Relaxed structures: amorphous SiO2/HfO2 with an oxide layer of 50% Ac and 50% Nb

Each slab has the added oxide between SiO2 below and HfO2 above. Learned potentials melted, quenched and relaxed it. DFT then relaxed only its middle, for up to 12 steps.

A slab (Ac4Hf24Nb4O112Si24), relaxed in r2SCAN:
168
Lattice="10.5 0 0 0 10.5 0 0 0 30" pbc="T T F"
O 3.696 0.195 5.309
O 1.957 2.213 5.347
O 0.95 10.071 5.396
O 6.264 9.827 5.509
O 7.103 7.134 5.683
O 8.821 9.131 5.692
Si 2.177 0.62 5.769
O 6.562 4.452 5.777
O 9.173 5.46 5.773
O 1.336 4.87 5.863
O 0.394 7.495 6.024
O 3.919 3.954 6.122
Si 7.304 8.705 6.137
Si 5.102 0.3 6.166
Si 2.313 3.588 6.213
Si 7.601 5.665 6.22
Si 10.387 9.056 6.18
O 5.554 1.892 6.285
Si 0.138 5.901 6.374
Si 5.445 3.518 6.58
O 2.238 0.575 7.378
O 4.855 10.169 7.65
O 10.259 9.547 7.723
O 2.057 3.175 7.761
O 7.612 5.646 7.842
O 6.982 8.707 7.751
O 0.058 5.784 7.988
O 5.776 3.847 8.169
Si 1.889 1.726 8.445
Si 5.565 8.991 8.515
O 4.657 7.613 8.555
O 0.335 1.472 8.841
Si 6.919 4.729 8.973
Si 10.296 10.442 9.051
O 3.115 5.62 9.215
Si 9.75 5.433 9.395
O 8.836 0.298 9.641
O 8.401 4.461 9.679
Si 4.473 6.424 9.651
O 2.747 1.846 9.796
O 5.892 5.622 9.873
O 0.494 4.643 10.088
O 9.533 6.913 10.081
O 0.428 9.326 10.143
O 5.771 9.422 10.067
Si 1.935 5.366 10.346
Si 0.171 7.837 10.833
O 1.495 6.869 10.861
O 7.3 1.961 10.98
O 4.789 2.823 11.026
Si 8.399 0.773 11.112
Si 3.147 2.707 11.14
O 4.122 7.022 11.092
O 2.649 4.263 11.296
Si 6.154 9.551 11.637
O 7.706 9.944 11.769
O 9.568 1.284 12.14
O 5.311 0.298 12.322
Nb 5.912 2.074 12.345
O 2.666 1.903 12.414
O 10.216 8.107 12.36
Si 4.243 7.658 12.555
O 5.766 8.287 12.566
O 3.132 8.69 12.972
Si 9.12 2.052 13.542
O 9.584 3.622 13.478
O 7.499 1.941 13.632
O 1.329 5.087 13.632
O 4.228 6.344 13.597
O 5.051 3.069 13.666
Ac 2.096 0.18 13.837
Si 9.712 7.817 13.886
O 9.533 6.192 14.159
Si 10.342 4.782 14.319
O 8.362 8.533 14.264
Nb 2.864 5.525 14.565
O 9.908 1.331 14.762
O 0.497 8.386 14.773
O 4.012 1.046 15.264
Nb 4.813 2.909 15.611
O 3.25 4.09 15.695
O 2.332 6.792 15.741
O 6.214 4.017 15.882
O 10.496 4.442 15.874
O 2.568 9.413 15.945
Ac 7.038 9.324 15.996
Si 1.5 8.223 16.063
Nb 9.889 1.232 16.809
O 1.347 1.292 16.778
Ac 8.176 5.098 16.921
O 9.05 10.168 16.931
O 8.563 2.521 17.109
O 8.029 7.575 17.184
Hf 3.47 0.295 17.271
O 4.865 2.089 17.3
O 0.813 8.085 17.448
O 4.965 9.403 17.575
Ac 1.468 3.499 18.122
O 9.659 4.249 18.804
O 3.569 4.412 18.791
O 2.566 9.751 18.807
O 10.075 1.531 18.905
O 6.734 4.083 18.924
O 3.23 1.659 18.974
O 6.473 6.732 19.038
O 6.604 1.583 19.189
O 10.128 6.726 19.152
O 3.149 7.152 19.195
Hf 8.409 7.879 19.157
Hf 4.919 2.943 19.332
Hf 4.968 8.145 19.309
Hf 8.335 2.758 19.398
Hf 1.249 8.177 19.458
O 6.973 9.231 19.61
O 9.812 9.262 19.606
O 1.412 4.451 20.372
Hf 3.174 5.551 20.528
Hf 2.971 0.366 20.572
Hf 10.307 0.398 20.649
Hf 6.616 5.427 20.625
Hf 10.116 5.359 20.602
O 4.676 9.645 20.609
Hf 6.423 0.305 20.667
O 8.349 4.151 20.939
O 4.914 4.315 20.881
O 8.397 1.312 21.019
O 8.298 6.819 21
O 1.395 9.589 20.968
O 1.367 1.632 21.079
O 4.804 1.643 21.053
O 1.355 6.849 21.086
O 4.923 6.877 21.069
O 3.103 0.432 22.732
O 6.608 0.432 22.733
O 10.107 0.431 22.734
O 3.111 5.683 22.733
O 6.613 5.682 22.729
O 10.108 5.681 22.731
O 3.112 2.959 22.933
O 6.614 2.961 22.93
O 10.111 2.96 22.931
O 3.111 8.211 22.927
O 6.61 8.21 22.924
O 10.111 8.209 22.927
Hf 1.36 1.848 23.218
Hf 4.863 1.849 23.217
Hf 8.361 1.847 23.219
Hf 1.361 7.099 23.214
Hf 4.86 7.098 23.212
Hf 8.361 7.098 23.212
Hf 3.112 4.434 24.319
Hf 6.614 4.437 24.317
Hf 10.111 4.434 24.319
Hf 3.11 9.685 24.317
Hf 6.609 9.682 24.316
Hf 10.109 9.684 24.317
O 1.358 0.479 24.691
O 4.858 0.48 24.689
O 8.359 0.48 24.693
O 1.36 3.288 24.746
O 4.864 3.29 24.743
O 8.362 3.291 24.744
O 1.362 5.729 24.687
O 4.863 5.73 24.686
O 8.361 5.733 24.69
O 1.36 8.539 24.739
O 4.861 8.538 24.74
O 8.358 8.539 24.736

A slab (Ac4Hf24Nb4O112Si24), relaxed in r2SCAN:
168
Lattice="10.5 0 0 0 10.5 0 0 0 30" pbc="T T F"
O 8.274 3.358 5.339
O 6.327 1.685 5.42
O 5.627 4.313 5.654
O 10.084 5.055 5.748
O 4.597 10.316 5.78
O 1.891 0.118 5.879
Si 6.782 3.162 5.91
O 0.167 2.249 6.053
Si 9.652 3.538 6.195
O 1.067 7.062 6.201
O 9.02 7.674 6.22
O 9.786 10.264 6.18
Si 5.993 0.391 6.348
O 7.184 9.766 6.282
O 3.271 8.268 6.42
O 3.303 5.57 6.495
Si 3.222 9.884 6.5
Si 0.534 0.724 6.582
Si 10.114 6.482 6.558
Si 8.67 9.215 6.711
Si 4.653 4.762 6.92
Si 2.508 6.942 6.912
O 6.888 3.154 7.539
O 4.352 3.371 7.756
O 9.363 3.619 7.778
O 5.704 0.952 7.872
O 5.41 5.811 7.886
O 3.261 10.345 8.052
O 0.81 0.624 8.212
O 9.987 6.098 8.15
Si 5.638 2.513 8.345
O 8.748 9.251 8.332
O 2.224 7.022 8.505
Si 9.175 4.836 8.817
O 6.569 7.898 8.83
Si 2.168 0.381 9.102
O 7.698 5.417 9.081
Si 6.348 6.304 9.085
Si 7.729 8.865 9.52
O 1.857 4.617 9.55
O 2.459 1.908 9.757
O 6.019 2.332 9.911
Si 1.92 6.236 9.899
O 9.7 4.17 10.169
O 7.139 10.23 10.176
O 2.218 9.859 10.342
Si 2.283 3.358 10.504
O 5.574 5.836 10.461
O 0.573 6.862 10.514
O 8.545 7.918 10.535
O 4.667 0.295 10.646
Si 6.174 0.912 10.759
O 3.1 6.332 11.022
O 3.682 3.835 11.255
Si 9.952 7.71 11.348
Si 3.487 10.004 11.333
Si 9.903 3.268 11.473
Si 4.361 5.38 11.461
O 1.053 3.165 11.615
O 9.262 1.816 11.744
O 10.46 9.101 11.873
O 3.959 8.672 12.122
O 6.531 1.305 12.278
O 8.901 4.119 12.526
O 9.55 6.725 12.572
O 2.944 0.259 12.737
O 4.932 5.428 12.995
Ac 0.367 0.21 13.428
Si 9.102 5.479 13.425
Hf 7.993 2.097 13.451
Si 3.517 9.308 13.581
O 10.111 2.52 14.161
O 6.517 3.334 14.188
O 2.209 8.617 14.155
O 7.789 5.799 14.291
O 4.727 9.894 14.399
Ac 4.146 2.146 14.473
O 10.284 5.093 14.468
O 8.466 0.597 14.595
Nb 5.902 5.159 14.764
Si 0.365 3.628 15.038
O 1.967 3.467 15.101
O 4.322 4.48 15.647
O 0.139 9.665 15.578
O 2.598 0.643 15.801
O 5.784 6.754 15.861
O 1.685 6.096 16.017
Hf 1.54 8.072 16.026
O 7.974 8.951 16.275
O 5.417 1.67 16.412
O 6.812 4.539 16.541
O 10.3 3.693 16.56
Ac 5.598 9.526 16.578
Nb 9.103 10.314 16.588
Ac 8.982 5.851 16.826
O 3.258 8.454 16.779
Hf 2.612 4.666 16.934
O 8.099 1.374 17.125
O 10.467 7.671 17.298
O 0.308 1.071 17.509
Nb 2.275 0.744 17.579
Hf 6.613 2.686 17.572
Hf 5.578 6.032 17.794
O 2.362 2.582 17.903
O 3.531 6.087 18.079
O 5.099 4.062 18.387
O 3.987 10.458 18.37
Hf 10.4 2.843 18.491
O 5.298 7.944 18.489
O 1.607 9.471 18.457
O 9.047 9.696 18.523
O 8.665 3.935 18.564
O 1.162 4.644 18.594
O 7.313 6.157 18.802
Hf 3.343 8.247 18.884
Hf 0.038 8.357 19.203
O 6.127 1.829 19.372
O 9.853 6.541 19.797
O 9.516 1.775 19.876
O 1.795 7.2 19.855
Hf 4.861 3.41 20.242
Hf 8.367 5.157 20.196
Hf 4.853 0.247 20.289
Hf 8.549 0.162 20.305
Nb 1.367 5.402 20.328
O 3.759 1.848 20.528
O 3.045 4.515 20.67
O 3.562 9.226 20.658
O 6.695 9.895 20.689
O 6.685 4.166 20.822
O 10.309 4.263 20.758
O 10.013 9.42 20.825
O 1.442 0.273 22.433
O 4.943 0.277 22.434
O 8.434 0.278 22.434
O 1.442 5.524 22.437
O 4.944 5.529 22.439
O 8.435 5.529 22.439
O 1.445 2.998 22.628
O 4.947 3 22.634
O 8.445 3.002 22.632
O 1.444 8.247 22.63
O 4.945 8.25 22.634
O 8.443 8.25 22.632
Hf 3.195 4.114 22.919
Hf 6.695 4.118 22.923
Hf 10.195 4.113 22.92
Hf 3.196 9.363 22.917
Hf 6.694 9.367 22.92
Hf 10.195 9.362 22.916
Hf 1.445 1.526 24.015
Hf 4.946 1.527 24.019
Hf 8.444 1.528 24.018
Hf 1.445 6.777 24.02
Hf 4.946 6.778 24.024
Hf 8.443 6.779 24.023
O 3.194 0.232 24.388
O 6.693 0.234 24.396
O 10.192 0.232 24.385
O 3.194 2.673 24.446
O 6.696 2.675 24.446
O 10.196 2.673 24.445
O 3.195 5.482 24.393
O 6.692 5.485 24.401
O 10.193 5.483 24.391
O 3.194 7.925 24.447
O 6.696 7.926 24.448
O 10.195 7.925 24.446

A slab (Ac4Hf24Nb4O112Si24), relaxed in r2SCAN:
168
Lattice="10.5 0 0 0 10.5 0 0 0 30" pbc="T T F"
O 10.432 10.447 5.102
O 2.629 0.649 5.203
O 0.204 5.222 5.2
O 7.85 9.579 5.226
O 2.8 4.302 5.32
O 0.784 2.546 5.381
O 5.471 4.987 5.432
O 8.093 5.905 5.391
O 6.049 7.687 5.585
O 9.876 7.841 5.554
O 5.212 10.276 5.599
Si 1.084 0.961 5.684
Si 1.238 4.073 5.782
Si 9.383 9.387 5.795
O 4.524 2.376 5.916
Si 6.55 6.152 5.898
Si 9.622 6.257 5.901
Si 4.257 4.004 6.015
Si 6.425 9.243 5.983
Si 4.026 0.804 6.072
O 1.032 0.646 7.272
O 1.184 4.244 7.393
O 9.28 9.691 7.401
O 6.723 6.075 7.493
O 9.85 6.064 7.519
O 3.598 0.367 7.605
O 4.113 4.438 7.573
O 6.734 9.429 7.585
Si 8.024 10.09 8.349
Si 2.177 0.593 8.394
O 7.815 1.216 8.439
Si 0.467 5.274 8.413
O 5.628 2.714 8.719
Si 4.901 4.142 8.936
Si 6.806 6.45 9.079
O 1.943 9.67 9.2
O 9.951 4.454 9.373
O 1.565 5.928 9.364
O 2.081 1.749 9.504
Si 6.873 1.999 9.511
O 6.043 5.102 9.648
O 8.28 6.783 9.705
O 5.999 7.712 9.651
O 8.155 9.497 9.822
O 3.712 4.307 10.046
O 3.713 6.974 10.065
O 10.392 8.288 10.227
O 7.825 3.072 10.265
Si 2.798 5.701 10.384
Si 9.364 3.558 10.547
Si 8.812 8.152 10.463
O 6.085 1.102 10.586
Si 1.244 9.167 10.592
O 10.305 2.273 10.665
Si 1.238 1.614 10.916
Si 4.887 7.774 10.851
O 4.67 9.368 11.079
O 0.864 0.095 11.319
Si 5.449 0.127 11.72
O 2.015 8.289 11.653
O 9.372 4.362 11.945
O 2.58 5.413 11.94
O 2.213 2.272 12.023
O 8.438 8.162 12.039
O 5.257 6.976 12.214
Ac 4.911 4.399 12.471
O 4.418 1.015 12.598
O 6.689 10.146 12.602
Si 7.789 9.131 13.217
Si 3.083 1.695 13.289
O 10.251 2.366 13.522
Si 9.489 3.804 13.489
Ac 1.358 6.95 13.489
O 8.964 10.012 13.858
O 7.942 3.614 14.028
O 2.169 0.667 14.148
O 3.658 2.978 14.086
O 6.958 8.153 14.216
O 10.246 4.996 14.301
O 4.551 5.62 14.371
O 3.605 8.391 14.532
Hf 10.377 0.685 14.616
Nb 5.202 7.388 14.59
O 0.762 8.878 14.994
O 1.845 6.013 15.713
O 6.645 1.265 15.829
Hf 2.632 9.768 15.758
Hf 7.681 3.01 15.908
O 9.439 1.801 15.994
O 5.53 7.078 16.315
O 4.285 0.049 16.429
O 0.959 0.369 16.387
O 1.186 3.574 16.389
Ac 3.677 4.244 16.383
Nb 0.242 5.217 16.375
O 9.63 6.986 16.387
O 6.164 4.135 16.48
O 8.955 4.347 16.792
Nb 10.455 8.607 16.845
O 8.969 9.613 16.933
Nb 5.925 0.452 17.325
O 2.046 8.648 17.37
Hf 0.399 2.036 17.53
Ac 7.35 6.046 17.826
O 6.503 9.292 17.984
O 2.332 1.858 18.114
O 0.553 5.698 18.188
O 7.465 1.233 18.463
O 4.955 1.464 18.65
O 10.077 0.771 18.819
O 10.479 8.662 18.823
O 3.247 4.726 18.927
Hf 8.529 9.789 19.066
O 0.01 3.29 19.187
O 6.453 4.089 19.331
O 3.95 9.162 19.328
O 5.403 6.614 19.381
Hf 2.031 8.617 19.434
O 7.803 7.924 19.637
Hf 3.222 1.518 19.767
Hf 1.402 4.835 19.75
Hf 5.757 8.535 19.867
Hf 6.481 2.09 20.117
Hf 4.895 4.87 20.206
O 2.08 6.803 20.361
Hf 9.899 1.769 20.533
O 2.041 10.419 20.474
O 6.556 10.378 20.507
O 2.049 3.005 20.557
O 4.591 2.886 20.67
O 9.028 10.466 20.889
O 8.21 2.634 20.96
O 6.027 8.302 21.937
O 0.867 4.998 21.976
O 5.944 5.333 22.006
O 0.724 1.498 22.137
O 0.866 8.463 22.212
O 3.31 8.524 22.197
O 3.328 1.406 22.342
O 6.122 1.559 22.254
O 3.388 5.062 22.256
Hf 2.487 3.27 22.483
O 8.582 4.763 22.546
Hf 2.281 6.725 22.502
Hf 7.314 10.219 22.489
Hf 2.199 10.221 22.566
Hf 7.524 6.589 22.673
O 8.558 8.615 22.717
O 8.633 1.131 23.142
Hf 7.435 3.068 23.632
Hf 4.798 8.497 23.611
Hf 10.161 4.948 23.73
Hf 4.917 5.198 23.765
Hf 10.22 8.29 23.767
Hf 4.849 1.311 23.863
Hf 10.394 1.611 23.863
O 4.074 3.275 23.934
O 1.158 3.274 24.009
O 6.146 7.027 24.047
O 0.967 6.701 24.072
O 3.654 6.815 24.1
O 6.093 10.034 24.059
O 9.027 6.641 24.19
O 0.566 10.185 24.215
O 3.543 10.158 24.172
O 9.245 3.221 24.571
O 6.606 4.554 24.551
O 6.375 2.001 24.871

A slab (Ac4Hf24Nb4O112Si24), relaxed in r2SCAN:
168
Lattice="10.5 0 0 0 10.5 0 0 0 30" pbc="T T F"
O 8.019 7.15 5.248
O 6.321 9.27 5.353
O 5.318 6.712 5.5
O 4.869 4.063 5.641
O 8.17 0.663 5.703
Si 6.573 7.713 5.826
O 5.598 1.404 5.875
O 0.346 6.641 5.895
Si 6.651 0.181 6.14
O 3.066 2.214 6.053
O 2.818 5.676 6.146
Si 4.449 5.534 6.24
O 0.367 1.914 6.291
Si 9.285 6.987 6.287
Si 4.62 2.615 6.373
O 8.524 3.012 6.472
Si 9.27 1.555 6.568
O 1.88 10.378 6.618
Si 1.857 1.486 6.85
Si 1.638 6.504 6.897
O 9.398 8.479 6.939
O 8.886 5.684 7.169
O 2.342 7.92 7.217
O 6.735 7.722 7.446
Si 8.494 4.187 7.585
O 6.513 10.289 7.738
O 4.791 5.529 7.836
O 9.37 0.597 7.892
Si 1.972 9.331 7.852
O 4.869 2.918 7.974
Si 9.541 9.507 8.195
O 7.057 4.287 8.285
O 2.27 1.735 8.438
O 1.124 5.967 8.364
O 9.59 3.572 8.613
Si 5.484 4.293 8.63
Si 6.81 8.898 8.556
O 0.569 9.319 8.688
O 3.149 9.835 8.844
O 8.357 8.991 9.204
Si 3.086 0.821 9.521
O 4.657 1.03 9.839
O 5.856 9.012 9.845
Si 1.149 5.758 9.97
Si 9.739 3.54 10.21
O 5.395 4.399 10.225
O 0.33 2.417 10.511
O 2.367 4.794 10.476
O 10.27 5.052 10.54
Si 5.551 10.444 10.634
O 1.327 7.201 10.667
O 7.009 0.653 10.823
O 2.358 0.944 10.948
O 8.373 3.073 10.936
Si 1.264 1.862 11.7
Si 7.514 1.939 11.749
Si 5.592 4.228 11.839
O 4.848 10.052 12.017
Si 2.566 4.561 12.1
O 6.19 2.76 12.189
Si 1.559 7.394 12.298
O 1.845 3.156 12.493
O 4.12 4.396 12.465
O 6.565 5.345 12.515
O 5.361 7.605 12.549
O 2.825 8.378 12.526
Ac 8.722 9.095 12.503
O 0.403 0.92 12.673
O 8.351 1.116 12.835
O 1.932 5.869 12.827
O 0.198 7.996 12.871
Si 4.329 8.808 12.953
Si 6.222 6.615 13.505
O 7.56 7.424 13.984
Nb 9.929 1.263 14.348
O 4.488 9.148 14.496
O 9.118 2.801 14.747
O 5.312 6.119 14.753
O 9.196 10.059 14.771
O 4.73 1.715 15.099
O 1.147 1.399 15.175
O 0.893 4.098 16.203
Ac 8.38 8.268 16.388
O 6.332 4.055 16.472
Nb 5.04 2.613 16.569
O 3.776 4.192 16.565
Nb 4.872 5.741 16.58
Ac 4.258 9.834 16.676
Nb 1.376 2.512 16.757
Ac 8.804 4.222 16.768
O 3.578 7.002 17.02
O 9.761 6.609 17.106
O 6.516 6.815 17.125
O 6.177 1.147 17.244
O 3.167 1.559 17.222
O 10.122 1.907 17.229
O 1.434 2.854 18.821
O 4.889 5.51 18.821
O 1.363 8.076 18.833
O 8.284 8.081 18.849
O 4.851 2.773 18.883
O 8.264 2.815 18.887
O 4.865 8.092 18.944
O 1.326 0.35 19.044
O 8.363 0.278 18.998
O 8.313 5.49 19.025
O 1.353 5.565 18.99
O 4.704 0.223 19.083
Hf 10.155 6.806 19.134
Hf 3.045 6.885 19.165
Hf 6.601 1.525 19.264
Hf 10.035 1.537 19.275
Hf 6.587 6.855 19.26
Hf 3.091 1.577 19.388
Hf 1.347 4.231 20.486
Hf 4.847 4.194 20.455
Hf 8.311 4.156 20.527
Hf 1.315 9.406 20.475
Hf 8.345 9.4 20.504
O 10.108 3.043 20.634
O 10.077 8.274 20.628
Hf 4.827 9.367 20.558
O 6.558 3.03 20.728
O 3.056 8.271 20.692
O 3.095 3.067 20.755
O 6.614 8.266 20.759
O 6.576 0.295 20.923
O 3.144 5.591 20.867
O 6.529 5.559 20.92
O 10.098 5.557 20.915
O 3.051 0.292 20.998
O 10.061 0.29 20.96
O 1.329 4.412 22.624
O 4.824 4.414 22.626
O 8.334 4.416 22.626
O 1.324 9.663 22.619
O 4.834 9.665 22.62
O 8.329 9.666 22.619
O 1.333 1.692 22.807
O 4.827 1.692 22.812
O 8.33 1.692 22.812
O 1.33 6.938 22.817
O 4.829 6.94 22.814
O 8.327 6.941 22.815
Hf 3.079 0.574 23.098
Hf 6.579 0.575 23.1
Hf 10.081 0.573 23.099
Hf 3.079 5.821 23.109
Hf 6.578 5.824 23.106
Hf 10.078 5.822 23.109
Hf 1.331 3.156 24.205
Hf 4.828 3.157 24.207
Hf 8.332 3.157 24.205
Hf 1.329 8.407 24.203
Hf 4.83 8.409 24.203
Hf 8.329 8.412 24.204
O 3.079 2.004 24.632
O 6.579 2.01 24.628
O 10.082 2.007 24.625
O 3.075 4.448 24.583
O 10.083 4.45 24.583
O 6.579 4.45 24.577
O 3.081 7.258 24.635
O 6.577 7.261 24.632
O 10.077 7.26 24.632
O 3.076 9.698 24.566
O 6.581 9.704 24.575
O 10.078 9.702 24.574

A slab (Ac4Hf24Nb4O112Si24), relaxed in r2SCAN:
168
Lattice="10.5 0 0 0 10.5 0 0 0 30" pbc="T T F"
O 5.676 0.878 5.182
O 5.989 3.707 5.314
O 4.788 8.552 5.398
O 7.83 5.786 5.59
O 5.156 6.067 5.944
O -0.001 6.681 6.037
Si 5.198 10.013 6.001
Si 5.959 2.256 6.064
Si 6.423 5.077 6.09
O 2.629 6.923 6.076
Si 4.192 7.309 6.304
Si 8.938 6.659 6.444
O 8.448 8.192 6.437
O 2.158 2.069 6.458
O 1.403 4.589 6.454
O 8.978 0.225 6.672
O 7.445 2.252 6.687
O 3.774 10.405 6.67
Si 1.363 6.176 6.777
O 10.113 2.678 6.98
O 6.44 9.789 7.022
Si 1.163 3.161 7.14
O 4.737 2.256 7.164
Si 8.029 9.513 7.23
Si 3.377 1.341 7.254
Si 8.837 1.728 7.285
O 6.666 4.734 7.684
O 4.245 7.67 7.902
O 8.926 6.031 7.955
O 1.363 6.406 8.405
O 6.693 7.176 8.525
Si 7.486 5.762 8.638
O 1.645 3.34 8.696
O 2.813 1.052 8.751
O 8.263 9.516 8.84
O 8.643 1.626 8.892
Si 5.213 7.354 9.142
Si 2.395 2.323 9.708
Si 8.458 0.321 9.812
O 4.669 5.906 9.804
Si 1.219 6.628 9.966
O 7.873 5.221 10.122
O 3.605 3.314 10.193
O 5.141 8.512 10.261
O 10.176 6.527 10.355
O 1.799 8.087 10.388
Si 3.692 4.897 10.644
O 7.128 0.624 10.663
O 2.155 5.483 10.703
O 9.767 0.177 10.754
O 1.501 1.732 10.932
Si 9.11 5.621 11.181
Si 0.446 0.744 11.715
Si 4.999 8.688 11.873
Si 1.907 8.459 11.973
O 9.892 4.561 12.052
Si 6.562 0.852 12.156
O 4.094 4.804 12.198
O 8.329 6.703 12.171
O 1.187 9.902 12.286
O 5.76 2.273 12.359
O 3.471 8.594 12.358
O 5.571 10.1 12.384
O 5.807 7.473 12.545
O 1.149 7.313 12.808
O 10.343 1.553 12.981
Si 7.01 6.567 13.086
O 7.782 0.899 13.175
Nb 5.132 3.674 13.443
O 6.502 5.065 13.366
Ac 1.394 4.746 13.509
O 3.364 2.895 13.868
Si 9.055 1.451 14.048
O 3.332 6.118 14.466
O 7.582 7.248 14.467
Ac 10.11 8.186 14.516
O 8.821 2.787 14.865
O 9.332 0.103 14.958
O 4.666 0.542 15.006
O 5.389 3.288 15.26
O 1.888 8.566 15.285
O 0.377 6.044 15.505
Nb 3.759 1.952 15.591
Nb 3.4 7.471 15.656
O 5.341 7.954 15.653
Si 6.856 7.438 15.922
O 2.04 1.103 16.058
O 2.095 3.763 16.224
O 7.449 8.823 16.556
O 7.126 0.885 16.792
O 10.255 9.09 16.843
Hf 5.491 10.05 16.838
O 7.124 6.2 16.86
O 3.636 9.313 16.857
Nb 8.815 0.026 16.979
Ac 7.857 3.584 17.094
Hf 1.232 5.352 17.128
Hf 1.717 9.721 17.147
O 9.726 1.575 17.171
O 2.903 6.592 17.173
O 4.493 1.497 17.412
Hf 1.087 2.386 17.473
O 10.371 3.989 17.649
O 1.33 0.665 18.53
O 5.67 9.29 18.63
O 2.366 3.155 18.866
O 5.401 3.934 18.902
O 1.91 8.771 18.914
O 8.68 10.058 18.857
O 8.478 5.275 19.096
Ac 7.809 7.608 19.075
O 1.173 5.862 19.264
Hf 4.472 2.231 19.388
O 8.473 2.334 19.564
O 6.034 1.147 20.107
O 6.043 6.779 20.2
O 3.467 0.63 20.265
Hf 2.026 7.426 20.34
Hf 1.982 4.327 20.434
Hf 1.539 10.355 20.45
Hf 8.765 4.032 20.485
Hf 5.199 9.847 20.503
Hf 8.438 0.551 20.56
Hf 5.295 5.08 20.571
O 3.344 5.884 20.63
O 10.371 0.771 20.846
O 3.747 3.394 21.029
O 0.467 8.559 21.026
O 7.151 9.287 21.003
O 0.187 3.691 21.053
O 3.488 8.693 21.052
O 6.916 3.853 21.16
O 1.823 4.853 22.682
O 5.32 4.856 22.682
O 8.814 4.857 22.683
O 1.822 10.103 22.683
O 5.322 10.107 22.684
O 8.814 10.108 22.684
O 1.826 2.327 22.874
O 5.327 2.33 22.88
O 8.826 2.332 22.88
O 1.827 7.578 22.875
O 5.327 7.581 22.88
O 8.825 7.582 22.88
Hf 0.076 3.444 23.166
Hf 3.576 3.445 23.167
Hf 7.075 3.447 23.169
Hf 0.077 8.694 23.167
Hf 3.577 8.694 23.168
Hf 7.075 8.697 23.171
Hf 1.826 0.858 24.266
Hf 5.326 0.859 24.269
Hf 8.825 0.861 24.269
Hf 1.827 6.107 24.265
Hf 5.326 6.108 24.268
Hf 8.825 6.11 24.268
O 0.073 4.815 24.634
O 3.576 4.814 24.638
O 7.071 4.817 24.641
O 0.073 10.065 24.636
O 3.577 10.065 24.639
O 7.071 10.068 24.644
O 0.079 2.006 24.693
O 3.574 2.006 24.694
O 7.077 2.01 24.695
O 0.079 7.255 24.692
O 3.576 7.256 24.694
O 7.077 7.259 24.696
